Tetragonal TiCoCu from first principles

The starting structure is a guess, made by putting other elements into another crystal's structure, and relaxing or resizing it with learned potentials.

We optimised the atoms and lattice with plane-wave PBEsol in VASP, keeping the symmetry. We then ran r2SCAN-L (VASP) on the result. For comparison we relaxed it with the machine-learned potential MACE-MPA-0.

Computing times, on virtual CPUs of a shared AMD EPYC server
Method | k-points | One run
PBEsol (VASP) | 13×13×13 | not given
r2SCAN-L (VASP) | 13×13×13 | not given
r2SCAN (VASP) | 13×13×13 | not given
MACE-MPA-0 | n/a | under 1 s on 1 CPU
PBEsol+DMFT (w2dynamics) | 20×20×20 | 15 min on 8 CPUs
One run is the wall time to compute the 3-atom cell from scratch, at fixed geometry with those k-points, plus any analysis of its bands, orbitals and charges, which differs between methods. DMFT's k-points and times are for primitive cells, which can have fewer atoms, and one run covers its bands and all the iterations of its loop.

r2SCAN-L is an orbital-free form of r2SCAN, which takes the density's Laplacian in place of the kinetic energy density. The density of states is a broadened average over interpolated bands, and can be 20% or more from the value at the Fermi level itself. Bulk TiCoCu was computed with parallel spins. At its relaxed geometry under PBEsol, the lower of two antiparallel starts ends within 15 meV per magnetic atom, so the true order is left open. The k-mesh alone can make changes of about 3% in the density of states, so its trend here is hardly resolved.

The crystal is tetragonal (I4mm). Its primitive cell in JSON:
{"lattice_angstrom": [[-3.0328, 0.0, 0.0], [0.0, -3.0328, 0.0], [-1.5164, 1.5164, 4.0112]], "species": ["Ti", "Co", "Cu"], "fractional": [[0.9972, 0.0028, 0.0057], [0.3476, 0.6524, 0.3047], [0.6763, 0.3237, 0.6474]]}

Formation energy (eV/atom): PBEsol gives −0.218, MACE-MPA-0 gives −0.239
Spin moment per atom (μB): PBEsol gives 0.11, r2SCAN-L gives 0.17
Volume per atom (Å³): PBEsol gives 12.30, MACE-MPA-0 gives 12.96
Bulk modulus (GPa): MACE-MPA-0 gives 172
Density of states at E_F (states/eV per atom): PBEsol gives 0.79, r2SCAN-L gives 0.69

It has no band gap in PBEsol, and the states at the Fermi level are mainly Co d and Ti d. Dynamical mean-field theory (PBEsol+DMFT in w2dynamics; U = 7.3 eV and J = 0.88 eV on Co d; U = 3.7 eV and J = 0.57 eV on Ti d) describes the paramagnet at 600 K. Such results depend on U and J. The paramagnet is a Fermi liquid. It has a mass enhancement of 1.5 and no large unscreened d moment.

At 0 K, MACE-MPA-0 finds no imaginary vibration in a supercell of 24 atoms.